Relaxed crystal structures

Cr4Ti4N7 (P4/mmm), relaxed in r2SCAN:
{"group": "P4/mmm", "cell": {"a": 4.179, "c": 8.361}, "sites": [["Cr", "2f", 0, 0.5, 0], ["Cr", "2e", 0, 0.5, 0.5], ["Ti", "2g", 0, 0, 0.2618], ["Ti", "2h", 0.5, 0.5, 0.2448], ["N", "4i", 0, 0.5, 0.248], ["N", "1c", 0.5, 0.5, 0], ["N", "1b", 0, 0, 0.5], ["N", "1d", 0.5, 0.5, 0.5]]}
